Relaxed crystal structures

LaY2S4 (Cmcm), relaxed in r2SCAN:
{"group": "Cmcm", "cell": {"a": 3.917, "b": 13.004, "c": 13.23}, "sites": [["La", "4c", 0, 0.1213, 0.25], ["Y", "8f", 0, 0.3694, 0.0665], ["S", "4a", 0, 0, 0], ["S", "4c", 0, 0.4583, 0.25], ["S", "8f", 0, 0.2716, 0.6186]]}

CuTi2S4 (Fd-3m), relaxed in r2SCAN:
{"group": "Fd-3m", "origin": 2, "cell": {"a": 9.982}, "sites": [["Cu", "8a", 0.125, 0.125, 0.125], ["Ti", "16d", 0.5, 0.5, 0.5], ["S", "32e", 0.2547, 0.2547, 0.2547]]}

CuZr2S4 (Fd-3m), relaxed in r2SCAN:
{"group": "Fd-3m", "origin": 2, "cell": {"a": 10.403}, "sites": [["Cu", "8a", 0.125, 0.125, 0.125], ["Zr", "16d", 0.5, 0.5, 0.5], ["S", "32e", 0.2514, 0.2514, 0.2514]]}

CuTa2S4 (Pmn21), relaxed in r2SCAN:
{"group": "Pmn2_1", "cell": {"a": 3.357, "b": 5.808, "c": 12.946}, "sites": [["Cu", "2a", 0, 0.0885, 0.46], ["Ta", "2a", 0, 0.1005, 0.2451], ["Ta", "2a", 0, 0.4269, 0.746], ["S", "2a", 0, 0.4215, 0.1243], ["S", "2a", 0, 0.4278, 0.3692], ["S", "2a", 0, 0.0816, 0.6291], ["S", "2a", 0, 0.0868, 0.8634]]}

InTa2S4 (Pmm2), relaxed in r2SCAN:
{"group": "Pmm2", "cell": {"a": 3.345, "b": 7.952, "c": 5.805}, "sites": [["In", "1b", 0, 0.5, 0.6667], ["Ta", "1a", 0, 0, 0.0381], ["Ta", "1c", 0.5, 0, 0.5353], ["S", "2g", 0, 0.195, 0.3697], ["S", "2h", 0.5, 0.1941, 0.8701]]}

TlTa2S4 (Pmc21), relaxed in r2SCAN:
{"group": "Pmc2_1", "cell": {"a": 8.152, "b": 6.705, "c": 5.814}, "sites": [["Tl", "2b", 0.5, 0.1648, 0], ["Ta", "2a", 0, 0.1262, 0.0002], ["Ta", "2a", 0, 0.6253, 0.0001], ["S", "4c", 0.1894, 0.1246, 0.3343], ["S", "4c", 0.1889, 0.6229, 0.3322]]}

TlHf2S4 (P21/m), relaxed in r2SCAN:
{"group": "P2_1/m", "cell": {"a": 6.251, "b": 7.223, "c": 8.17, "beta": 104.53}, "sites": [["Tl", "2e", 0.1844, 0.25, 0.4976], ["Hf", "2e", 0.0004, 0.25, -0.0045], ["Hf", "2b", 0.5, 0, 0], ["S", "2e", 0.3944, 0.25, 0.1865], ["S", "2e", 0.6055, 0.25, 0.8123], ["S", "4f", 0.8954, 0.0018, 0.1887]]}

TlZr2S4 (P21/m), relaxed in r2SCAN:
{"group": "P2_1/m", "cell": {"a": 6.324, "b": 7.305, "c": 8.141, "beta": 104.66}, "sites": [["Tl", "2e", 0.1841, 0.25, 0.4997], ["Zr", "2e", 0, 0.25, -0.0056], ["Zr", "2b", 0.5, 0, 0], ["S", "2e", 0.3943, 0.25, 0.1885], ["S", "2e", 0.6047, 0.25, 0.8093], ["S", "4f", 0.896, 0.0021, 0.1918]]}

PbTa2S4 (Pmc21), relaxed in r2SCAN:
{"group": "Pmc2_1", "cell": {"a": 7.618, "b": 6.679, "c": 5.802}, "sites": [["Pb", "2b", 0.5, 0.164, 0], ["Ta", "2a", 0, 0.1269, 0.0001], ["Ta", "2a", 0, 0.6259, 0.0055], ["S", "4c", 0.2052, 0.1271, 0.3369], ["S", "4c", 0.2053, 0.62, 0.3351]]}

NiTi2S4 (C2/m), relaxed in r2SCAN:
{"group": "I2/m", "cell": {"a": 5.901, "b": 3.411, "c": 11.318, "beta": 90.08}, "sites": [["Ni", "2a", 0, 0, 0], ["Ti", "4i", -0.0066, 0, 0.2575], ["S", "4i", 0.3375, 0, 0.3757], ["S", "4i", 0.327, 0, 0.8799]]}

TlTa2S4 (P21/m), relaxed in r2SCAN:
{"group": "P2_1/m", "cell": {"a": 5.917, "b": 6.776, "c": 8.32, "beta": 105.2}, "sites": [["Tl", "2e", 0.1996, 0.25, 0.503], ["Ta", "2e", 0.0533, 0.25, 0.0017], ["Ta", "2b", 0.5, 0, 0], ["S", "2e", 0.4239, 0.25, 0.2027], ["S", "2e", 0.6168, 0.25, 0.8213], ["S", "4f", 0.903, 0.005, 0.1885]]}

TlHf2S4 (P2/c), relaxed in r2SCAN:
{"group": "P2/c", "cell": {"a": 7.987, "b": 7.217, "c": 6.25, "beta": 89.9}, "sites": [["Tl", "2f", 0.5, 0.1566, 0.25], ["Hf", "2e", 0, 0.1263, 0.25], ["Hf", "2e", 0, 0.6249, 0.25], ["S", "4g", 0.1864, 0.1247, 0.5838], ["S", "4g", 0.1854, 0.624, 0.5822]]}

TlHf2S4 (Pnma), relaxed in r2SCAN:
{"group": "Pnma", "cell": {"a": 12.042, "b": 3.624, "c": 14.09}, "sites": [["Tl", "4c", 0.7614, 0.25, 0.6808], ["Hf", "4c", 0.4247, 0.25, 0.0973], ["Hf", "4c", 0.4417, 0.25, 0.5973], ["S", "4c", 0.2045, 0.25, 0.129], ["S", "4c", 0.1176, 0.25, 0.4743], ["S", "4c", 0.5264, 0.25, 0.7832], ["S", "4c", 0.4113, 0.25, 0.4231]]}
